Relaxed structures from a DFT study of these cases:
- an O vacancy with added 2 F near the interface of amorphous HfO2 on amorphous InGa3Zn2O8
- an O vacancy near the interface of amorphous HfO2 on amorphous InGa3Zn2O8

They can include metastable forms and reference structures, such as a clean host or a free molecule. Learned potentials proposed many of the starting structures, and made any amorphous part.

A periodic cell (F2Ga30Hf40In10O159Zn20), relaxed in r2SCAN:
261
Lattice="11 0 0 0 11 0 0 0 25.96" pbc="T T T"
O 6.302 8.386 0.02
Ga 0.899 4.841 0.19
O 0.64 1.318 0.365
Ga 1.844 9.357 0.55
O 4.548 5.74 0.733
O 4.289 10.979 0.654
O 0.528 8.09 0.84
O 10.316 5.841 0.945
O 3.473 8.447 0.904
Zn 4.801 1.876 0.978
In 9.752 2.438 1.081
O 7.745 9.944 1.328
Zn 7.326 0.847 1.708
O 1.868 5.518 1.67
O 7.216 5.866 1.716
Zn 7.116 7.973 1.789
In 9.834 9.8 1.82
O 1.094 10.376 1.945
Zn 5.748 4.562 2.048
Ga 1.438 1.298 2.104
O 6.264 2.619 2.14
Ga 4.534 9.766 2.078
O 3.191 2.022 2.156
Ga 0.552 6.788 2.266
O 0.634 3.045 2.354
O 9.066 7.773 2.353
O 9.389 0.856 2.456
Ga 8.931 5.632 2.537
In 3.515 6.755 2.453
O 8.956 3.739 2.562
Zn 2.66 3.833 2.673
O 5.278 8.078 2.841
O 5.813 0.056 2.934
O 1.761 7.865 3.15
O 4.281 4.856 3.345
O 3.402 10.172 3.487
Zn 7.587 2.903 3.622
O 10.634 5.816 3.558
Zn 4.109 1.019 3.688
Ga 1.561 9.679 3.727
Ga 0.186 4.078 3.846
O 10.345 9.657 3.986
O 1.221 0.79 4.059
O 8.229 6.052 4.313
Ga 6.804 10.66 4.412
In 10.132 0.805 4.489
In 9.105 7.958 4.503
O 1.915 4.27 4.559
Ga 5.511 7.868 4.689
O 7.149 8.901 4.677
O 3.562 6.864 4.804
O 8.067 0.989 4.902
O 10.286 2.977 5.015
O 6.705 3.578 5.144
Ga 3.523 5.005 5.117
O 3.738 2.096 5.178
Ga 7.294 5.217 5.615
O 1.65 9.289 5.568
O 5.974 6.469 5.753
O 5.86 0.32 5.853
In 1.947 1.445 5.961
Ga 2.813 8 6.02
Zn 5.134 2.915 6.164
O 4.607 8.709 6.267
O 9.767 7.951 6.468
O 10.908 0.394 6.566
Ga 7.441 1.134 6.712
Zn 0.056 9.364 6.655
Ga 10.428 3.481 6.769
O 4.099 4.519 6.807
Ga 4.746 10.422 6.977
O 3.059 0.102 7.257
O 1.1 2.838 7.287
O 10.565 5.229 7.258
O 7.986 5.26 7.356
Zn 5.763 7.34 7.416
O 9.096 2.415 7.538
O 6.344 2.328 7.585
O 2.141 7.295 7.574
Ga 9.183 6.689 7.669
O 8.351 10.814 7.708
Zn 1.221 5.618 7.944
Ga 9.922 0.758 8.115
O 7.475 7.768 8.304
O 5.796 10.447 8.456
O 0.546 9.669 8.605
Ga 4.272 4.603 8.738
In 7.691 3.607 8.751
O 4.654 6.658 8.834
Ga 2.29 10.392 8.771
Ga 7.364 9.559 8.874
Zn 1.8 2.643 9.007
O 3.822 2.806 9.098
Zn 5.509 1.452 9.171
O 10.177 6.981 9.295
Ga 2.98 7.332 9.284
O 2.481 5.321 9.404
O 3.484 9.153 9.403
O 6.009 4.617 9.555
O 1.978 0.787 9.867
O 10.066 1.103 9.915
Ga 0.151 8.451 9.917
O 7.21 1.978 10.124
In 6.394 6.62 10.17
O 8.47 9.976 10.358
O 8.761 4.239 10.514
O 4.677 0.561 10.618
O 1.627 7.539 10.581
O 6.273 8.786 10.556
O 1.215 3.121 10.794
Ga 9.566 5.881 10.767
Ga 4.7 9.771 10.751
Ga 8.422 0.789 10.858
Zn 0.526 0.357 10.997
In 3.354 2.024 11.165
O 8.228 7.034 11.164
Ga 1.895 4.878 11.253
O 3.54 4.07 11.618
O 0.052 5.283 11.633
O 0.282 9.425 11.566
Zn 7.406 3.294 11.752
Ga 7.853 8.823 11.755
O 5.247 6.498 11.887
In 10.476 2.951 12.151
O 8.629 1.819 12.395
O 4.137 9.134 12.369
F 6.599 0.094 12.451
Ga 4.837 4.893 12.538
Ga 1.261 7.945 12.48
O 0.412 1.035 12.822
O 2.102 6.249 12.834
F 8.881 10.27 12.819
O 3.307 1.194 13.043
O 6.127 3.707 13.077
Zn 5.528 7.942 13.156
O 10.561 7.396 13.304
Zn 10.725 10.219 13.325
O 7.403 8.288 13.433
O 1.155 3.58 13.501
O 9.559 4.25 13.634
Zn 3.836 10.392 13.715
Hf 0.198 5.468 13.81
O 1.988 8.539 14.144
Hf 7.249 0.772 14.244
Hf 1.842 1.85 14.218
O 4.211 5.188 14.3
Zn 8.912 7.567 14.491
Hf 3.095 6.864 14.714
O 4.854 7.825 14.973
O 5.615 10.461 15.003
O 5.765 1.885 15.101
O 8.619 2.16 15.182
Hf 5.376 3.836 15.204
O 10.931 10.309 15.162
O 1.579 5.621 15.33
O 2.777 10.907 15.339
O 9.988 5.914 15.517
O 8.213 10.645 15.464
O 3.201 2.67 15.601
O 7.047 4.937 15.571
Hf 8.909 4.136 15.658
O 0.635 1.744 15.875
Hf 1.424 9.393 16.142
Hf 9.779 0.742 16.168
O 7.933 7.807 16.169
Hf 4.48 0.709 16.319
Hf 6.136 8.841 16.291
O 2.575 7.63 16.605
O 10.872 8.026 16.8
O 10.872 3.976 16.913
Hf 0.55 6.117 17.005
Hf 1.767 2.906 17.198
O 5.258 4.003 17.18
O 4.629 9.802 17.394
O 8.38 4.298 17.632
O 5.444 7.273 17.553
O 5.914 1.146 17.708
O 9.974 10.34 17.667
Hf 6.755 5.621 17.794
Hf 9.005 8.48 17.8
O 9.445 1.801 17.911
O 2.043 10.087 17.89
O 3.406 1.766 17.962
O 2.067 4.786 17.987
O 7.258 9.594 18.02
Hf 3.618 8.108 18.366
O 0.942 1.782 18.715
O 8.147 6.812 18.717
Hf 9.991 3.632 18.824
O 10.692 5.727 18.846
Hf 5.247 2.814 18.859
O 1.64 7.545 19.052
Hf 10.13 0.467 19.305
Hf 6.511 0.018 19.354
Hf 2.659 0.425 19.393
O 6.054 4.766 19.451
O 3.814 6.425 19.603
O 10.052 8.356 19.596
O 6.941 2.11 19.827
Hf 1.767 5.633 19.88
O 4.653 0.933 20.046
O 3.455 9.446 20
O 8.786 4.5 20.182
O 0.792 10.722 20.243
O 8.411 10.82 20.189
O 0.673 3.945 20.319
O 4.145 3.43 20.441
Hf 9.416 6.44 20.426
O 9.8 2.125 20.52
Hf 0.84 8.708 20.542
O 6.186 9.766 20.994
Hf 4.737 5.324 21.134
O 2.355 1.597 21.157
Hf 7.664 3.245 21.327
O 0.366 6.734 21.289
O 8.056 7.651 21.346
Hf 0.556 2.354 21.509
O 2.66 5.578 21.709
Hf 4.391 9.029 21.844
Hf 8.13 9.593 21.855
Hf 4.209 2.001 22.016
O 6.625 4.872 21.988
O 5.303 7.166 21.998
O 10.267 9.424 21.977
O 2.305 8.409 22.066
O 9.104 5.614 22.43
O 6.233 2.125 22.515
O 4.212 10.944 22.517
O 4.24 3.967 22.9
Hf 7.241 6.63 22.939
O 8.702 2.794 23.008
O 0.479 3.487 23.135
Hf 1.662 6.743 23.051
O 0.428 0.938 23.228
O 7.233 8.669 23.527
O 8.688 10.751 23.511
Hf 10.694 10.153 23.764
Hf 9.652 4.388 23.912
O 3.185 1.705 24.027
O 0.389 8.201 23.974
O 4.285 8.904 24.005
Hf 7.117 2.184 24.417
O 3.13 6.346 24.391
O 0.344 5.783 24.503
O 5.823 5.952 24.472
Hf 3.937 10.845 24.548
Hf 1.279 2.172 24.65
O 6.083 0.291 24.69
O 8.543 6.507 24.702
Hf 4.157 4.47 24.776
O 1.93 10.287 24.945
O 8.047 3.903 25.123
Hf 7.519 9.947 25.16
Hf 4.659 7.448 25.349
O 5.437 2.995 25.407
Hf 10.233 7.347 25.384
O 10.701 3.494 25.534
O 2.352 3.813 25.475
O 9.627 9.395 25.503
Zn 7.23 5.487 25.817
O 8.227 1.254 25.89

A periodic cell (F2Ga30Hf40In10O159Zn20), relaxed in HSE06:
261
Lattice="11 0 0 0 11 0 0 0 25.96" pbc="T T T"
O 6.299 8.404 0.018
Ga 0.874 4.851 0.183
O 0.63 1.318 0.364
Ga 1.821 9.334 0.556
O 4.519 5.749 0.731
O 4.304 10.973 0.657
O 0.556 8.026 0.821
O 10.284 5.832 0.945
O 3.46 8.452 0.909
Zn 4.772 1.878 0.984
In 9.742 2.423 1.084
O 7.724 9.949 1.33
Zn 7.296 0.837 1.716
O 1.838 5.49 1.674
O 7.189 5.843 1.717
Zn 7.092 7.953 1.784
In 9.793 9.797 1.837
O 1.036 10.347 1.93
Ga 1.401 1.271 2.117
O 6.235 2.591 2.142
Zn 5.726 4.552 2.092
Ga 4.514 9.755 2.084
O 3.153 2.001 2.163
Ga 0.521 6.752 2.27
O 9.042 7.762 2.342
O 0.592 3.001 2.378
In 3.475 6.742 2.448
O 9.359 0.848 2.465
O 8.911 3.71 2.538
Ga 8.907 5.595 2.53
Zn 2.618 3.815 2.679
O 5.231 8.056 2.85
O 5.779 0.028 2.98
O 1.727 7.837 3.142
O 4.233 4.865 3.348
O 10.604 5.766 3.546
O 3.348 10.151 3.453
Zn 7.582 2.842 3.619
Zn 4.05 0.99 3.687
Ga 1.522 9.645 3.714
Ga 0.161 4.036 3.876
O 10.303 9.616 3.971
O 1.188 0.731 4.06
O 8.201 6.025 4.296
In 10.102 0.76 4.487
O 1.894 4.229 4.549
In 9.059 7.932 4.489
Ga 6.754 10.622 4.459
Ga 5.466 7.842 4.689
O 7.108 8.858 4.668
O 3.482 6.848 4.837
O 8.04 0.925 4.931
O 10.233 2.918 5.003
O 6.618 3.538 5.079
Ga 3.462 5.007 5.129
O 3.696 1.949 5.255
Ga 7.232 5.159 5.55
O 1.634 9.283 5.561
O 5.913 6.405 5.699
O 5.885 0.21 5.966
In 1.924 1.231 6.006
Zn 5.089 2.873 6.149
Ga 2.763 7.98 6.068
O 4.569 8.653 6.28
O 9.728 7.872 6.448
O 10.831 0.287 6.516
Zn 0.045 9.271 6.663
Ga 7.48 1.057 6.757
Ga 10.421 3.345 6.771
O 4.085 4.502 6.797
Ga 4.756 10.323 7.081
O 10.565 5.102 7.176
O 1.027 2.599 7.305
O 7.98 5.106 7.255
O 3.067 0.004 7.362
Zn 5.641 7.214 7.386
O 6.336 2.272 7.561
O 9.082 2.269 7.566
Ga 9.155 6.536 7.579
O 2.041 7.358 7.633
O 8.342 10.715 7.775
Ga 9.967 0.585 8.156
Zn 0.94 5.817 8.2
O 7.403 7.543 8.207
O 5.826 10.216 8.541
O 0.464 9.78 8.607
In 7.674 3.564 8.7
Ga 4.195 4.661 8.723
Ga 7.491 9.322 8.783
O 4.534 6.64 8.862
Ga 2.249 10.373 8.894
Zn 1.722 2.66 9.024
Zn 5.451 1.53 9.112
O 3.735 2.892 9.11
O 10.245 6.766 9.158
Ga 2.823 7.367 9.373
O 5.989 4.603 9.486
O 3.453 9.124 9.5
O 2.361 5.449 9.553
O 1.898 0.802 9.933
Ga 10.8 8.642 9.938
O 9.974 0.943 9.975
O 9.016 9.106 9.987
O 7.11 2.035 10.14
In 6.32 6.577 10.126
O 4.59 0.576 10.443
O 8.853 4.057 10.448
O 6.497 8.789 10.483
Ga 9.601 5.737 10.606
O 1.354 7.807 10.572
Ga 4.884 9.804 10.592
O 1.173 3.165 10.795
Ga 8.41 1.061 10.921
In 3.35 2.049 11.125
O 8.162 6.679 11.128
Zn 0.528 0.439 11.179
Ga 1.878 4.863 11.389
Ga 8.09 8.532 11.531
Zn 7.306 3.423 11.749
O 3.562 4.071 11.684
O 10.996 5.309 11.685
O 0.091 9.606 11.812
O 5.267 6.578 11.903
F 8.242 10.522 11.919
In 10.419 3.103 12.168
O 4.459 9.302 12.3
O 8.537 2.032 12.486
Ga 1.136 8.093 12.472
F 6.135 0.817 12.648
Ga 4.827 4.987 12.578
O 2.081 6.373 12.789
O 3.01 1.115 12.902
O 0.193 1.258 12.923
Zn 5.737 8.088 13.13
O 6.137 3.851 13.166
O 7.657 8.328 13.264
O 1.236 3.756 13.406
O 10.581 7.454 13.366
Zn 10.294 10.469 13.421
Zn 3.506 10.318 13.529
O 9.62 4.279 13.775
Hf 0.202 5.565 13.851
O 2.124 8.689 14.019
Hf 7.242 1.011 14.236
Hf 1.828 2.042 14.179
O 4.227 5.31 14.33
Zn 8.99 7.664 14.51
O 8.785 10.834 14.644
Hf 3.145 6.986 14.653
O 4.938 7.949 14.913
O 0.207 10.48 15.141
O 5.663 1.981 15.177
Hf 5.317 3.923 15.287
O 1.604 5.791 15.318
O 6.117 10.554 15.319
O 3.008 10.918 15.347
O 8.511 2.257 15.381
O 3.116 2.938 15.524
O 10.009 6.001 15.595
Hf 8.909 4.234 15.744
O 7.03 5.009 15.703
O 0.668 1.901 15.84
Hf 9.919 0.85 16.068
O 8.021 7.988 16.13
Hf 1.543 9.469 16.134
Hf 4.65 0.605 16.376
Hf 6.164 8.773 16.387
O 2.699 7.717 16.57
O 10.966 8.12 16.812
O 10.931 4.064 16.945
Hf 0.599 6.191 17.035
Hf 1.846 3.003 17.188
O 5.25 4.051 17.272
O 4.69 9.773 17.476
O 9.885 10.426 17.541
O 5.473 7.215 17.607
O 8.419 4.321 17.716
O 6.012 1.168 17.782
Hf 9.07 8.52 17.816
O 3.492 1.8 17.887
O 9.571 1.871 17.873
Hf 6.772 5.577 17.898
O 2.08 10.173 17.873
O 2.115 4.869 17.988
O 7.304 9.593 18.06
Hf 3.648 8.081 18.41
O 1.047 1.8 18.672
O 8.19 6.839 18.707
Hf 5.266 2.794 18.905
Hf 10.061 3.664 18.851
O 10.737 5.769 18.881
O 1.678 7.563 19.037
Hf 10.168 0.495 19.235
Hf 6.562 0.024 19.395
Hf 2.673 0.491 19.361
O 6.136 4.693 19.571
O 3.837 6.41 19.643
O 10.103 8.41 19.596
O 6.963 2.098 19.892
Hf 1.782 5.654 19.906
O 4.654 0.951 20.047
O 3.45 9.44 20.013
O 8.865 4.517 20.241
O 0.814 10.745 20.192
O 8.476 10.827 20.178
O 0.732 3.943 20.315
Hf 9.446 6.479 20.442
O 9.885 2.113 20.466
O 4.147 3.443 20.47
Hf 0.893 8.752 20.554
O 6.224 9.807 21.038
O 2.361 1.603 21.166
Hf 4.722 5.329 21.211
Hf 7.611 3.337 21.324
O 0.395 6.772 21.287
O 8.085 7.69 21.354
Hf 0.571 2.353 21.526
O 2.659 5.607 21.741
Hf 4.407 9.061 21.856
Hf 8.188 9.627 21.865
Hf 4.199 2.016 22.044
O 5.311 7.202 22.003
O 10.325 9.46 21.988
O 6.606 4.925 22.065
O 2.313 8.437 22.092
O 6.211 2.174 22.536
O 9.11 5.674 22.453
O 4.215 10.965 22.535
O 4.216 3.986 22.926
O 8.68 2.839 22.968
Hf 7.254 6.685 22.96
O 0.461 3.495 23.144
Hf 1.655 6.775 23.076
O 0.449 0.952 23.237
O 7.271 8.706 23.533
O 8.733 10.758 23.534
Hf 10.729 10.166 23.794
Hf 9.643 4.398 23.905
O 3.173 1.708 24.048
O 0.372 8.205 23.987
O 4.293 8.921 24.01
Hf 7.098 2.209 24.418
O 3.121 6.371 24.406
O 0.33 5.792 24.509
O 5.809 5.981 24.485
Hf 3.934 10.852 24.563
O 6.085 0.308 24.685
Hf 1.269 2.196 24.665
O 8.523 6.519 24.723
Hf 4.145 4.498 24.807
O 1.924 10.273 24.957
O 8.043 3.907 25.111
Hf 7.529 9.977 25.17
O 5.421 3.015 25.417
Hf 10.217 7.352 25.399
Hf 4.653 7.468 25.363
O 10.684 3.496 25.54
O 2.337 3.83 25.477
O 9.641 9.403 25.537
Zn 7.216 5.479 25.815
O 8.21 1.262 25.89
